Relaxed surfaces of V2TiB2N (Pmmn)

Miller indices refer to the conventional cell with roughly a = 3.0 Å, b = 3.0 Å, c = 12.4 Å. A slab's termination, or an adsorbate's site, needn't be the most stable one. Unless it was free, the lattice is the bulk crystal's, which may come from another functional.

A (001) slab (4 B, 2 N, 2 Ti and 4 V atoms), relaxed in r2SCAN:
12
Lattice="2.9619 0 0 0 3.0083 0 0 0 25.0514" pbc="T T F"
N 0.74 0.752 7.334
Ti 2.221 2.256 7.573
V 0.74 0.752 9.364
B 2.221 2.256 9.985
B 0.74 2.256 11.027
V 2.221 0.752 11.71
V 0.74 2.256 13.342
B 2.221 0.752 14.025
B 0.74 0.752 15.066
V 2.221 2.256 15.688
Ti 0.74 0.752 17.479
N 2.221 2.256 17.718
